Relaxed structures: Al0.1875Ga0.8125N/In0.1875Al0.3125Ga0.5N on Al0.1875Ga0.8125N(10−10)

Each layer is strained to the substrate's lattice, and an alloy is one quasirandom cell.

Bulk In0.1875Al0.3125Ga0.5N, strained in its (10-10) plane (5 Al, 8 Ga, 3 In and 16 N atoms), relaxed in r2SCAN+rVV10:
32
Lattice="10.284 0 0 0 6.334 0 0 -3.167 5.6494" pbc="T T T"
N 0.548 1.722 0.847
N 0.834 4.636 0.848
Ga 3.883 1.592 0.911
N 5.827 1.588 0.864
Al 8.943 1.601 0.938
Ga 3.825 4.72 0.946
In 9.012 4.734 0.947
N 5.766 4.737 1.048
N 3.388 0.009 1.896
Ga 6.386 0.009 1.907
In 1.29 0.05 1.902
N 8.351 0.125 1.942
N 3.177 3.129 1.889
Al 1.292 3.15 1.86
Ga 6.387 3.15 1.916
N 8.319 3.041 1.956
N 5.773 -0.139 3.734
N 0.739 3.178 3.735
Ga 9.046 3.185 3.747
N 5.714 3.314 3.718
Ga 3.848 -0.037 3.777
Ga 8.995 -0.016 3.776
Ga 3.784 3.189 3.752
N 0.652 -0.002 3.904
N 8.464 1.601 4.601
Al 1.242 -1.573 4.73
N 3.132 -1.586 4.741
Al 6.42 -1.591 4.695
Al 1.307 1.578 4.698
N 3.215 1.573 4.705
In 6.376 1.601 4.702
N 8.328 -1.598 4.759

A superlattice of the two layers (16 Al, 42 Ga, 6 In and 64 N atoms), relaxed in r2SCAN:
128
Lattice="10.284 0 0 0 6.334 0 0 0 22.2636" pbc="T T T"
N 5.796 1.578 0.818
N 0.688 1.565 0.887
Ga 3.831 1.582 0.876
Ga 9.001 1.576 0.865
Ga 3.778 4.743 0.924
Ga 9.065 4.749 0.932
N 0.74 4.757 0.914
N 5.706 4.748 1.056
Al 1.274 0.008 1.808
N 3.157 0.017 1.814
Ga 6.412 0.018 1.834
Al 1.282 3.149 1.791
Ga 6.401 3.141 1.837
N 8.36 3.16 1.798
N 8.366 6.333 1.805
N 3.173 3.142 1.86
N 0.665 -0.001 3.596
Ga 3.837 0.002 3.639
Ga 8.996 0.001 3.639
N 0.66 3.163 3.583
Al 3.829 3.159 3.639
Ga 8.998 3.163 3.632
N 5.784 0.014 3.661
N 5.726 3.149 3.658
Ga 1.283 1.584 4.546
N 3.23 1.615 4.545
N 8.36 1.585 4.548
Ga 1.281 4.746 4.545
N 3.234 4.714 4.538
Ga 6.406 1.589 4.581
Ga 6.401 4.742 4.559
N 8.359 4.746 4.555
N 0.689 1.579 6.413
Ga 3.816 1.581 6.4
N 5.764 1.584 6.402
Ga 9.013 1.583 6.367
N 0.684 4.758 6.417
Ga 3.82 4.753 6.402
N 5.772 4.752 6.399
Ga 9.002 4.754 6.39
Al 1.276 0.004 7.307
Ga 6.404 0.007 7.317
N 8.355 0.019 7.287
Al 1.267 3.167 7.282
N 3.153 3.166 7.312
Ga 6.413 3.162 7.307
N 8.36 3.152 7.279
N 3.172 0.001 7.359
N 0.666 0.009 9.104
Al 3.825 0.013 9.144
N 5.716 0.026 9.14
Ga 8.998 0.031 9.114
N 5.773 3.148 9.136
Ga 8.994 3.147 9.107
N 0.663 3.168 9.06
Ga 3.831 3.154 9.139
N 8.298 4.757 9.884
Ga 1.319 4.735 10.015
N 3.269 4.785 10.046
Ga 6.372 4.759 10.013
N 3.219 1.548 10.076
Ga 1.261 1.612 10.063
Ga 6.418 1.582 10.082
N 8.378 1.589 10.135
Ga 3.879 1.593 11.921
N 5.809 1.596 11.93
N 0.556 1.734 11.883
N 0.777 4.617 11.852
Ga 3.881 4.73 11.907
N 5.841 4.746 11.879
In 8.959 4.737 11.87
Al 8.959 1.61 11.954
In 1.291 0.027 12.878
N 8.364 0.121 12.925
N 8.328 3.056 12.944
Al 1.297 3.16 12.865
N 3.186 3.156 12.861
Ga 6.402 3.18 12.874
N 3.393 6.327 12.877
Ga 6.402 6.33 12.866
N 0.747 3.181 14.73
Ga 3.79 3.198 14.724
Ga 9.053 3.191 14.732
N 5.721 3.333 14.675
N 5.781 6.187 14.692
Ga 3.853 6.295 14.753
Ga 9.007 6.319 14.759
N 0.663 6.333 14.89
In 6.381 1.606 15.647
N 8.473 1.603 15.591
Al 1.315 1.58 15.683
N 3.226 1.578 15.676
N 3.138 4.75 15.714
Al 6.43 4.747 15.667
N 8.335 4.739 15.742
Al 1.25 4.762 15.716
N 0.834 1.474 17.484
Ga 3.889 4.757 17.524
N 5.832 4.753 17.477
N 0.56 4.88 17.482
Ga 3.84 1.556 17.564
In 9.01 1.566 17.594
Al 8.956 4.766 17.563
N 5.786 1.572 17.657
N 3.393 3.179 18.509
Ga 6.398 3.183 18.523
Al 1.299 6.314 18.479
N 3.186 6.296 18.496
Ga 6.397 6.309 18.526
In 1.295 3.214 18.554
N 8.364 3.306 18.585
N 8.327 6.189 18.59
N 0.738 0.001 20.344
N 5.725 0.117 20.328
N 5.784 3.052 20.349
Ga 3.791 0.005 20.354
Ga 3.855 3.147 20.386
Ga 9.002 3.169 20.422
Ga 9.05 6.325 20.379
N 0.655 3.155 20.572
Al 1.272 1.56 21.338
N 3.151 1.581 21.306
Al 6.408 1.571 21.278
N 8.313 1.562 21.293
N 3.179 4.74 21.31
Al 1.272 4.761 21.345
In 6.424 4.767 21.354
N 8.53 4.766 21.363
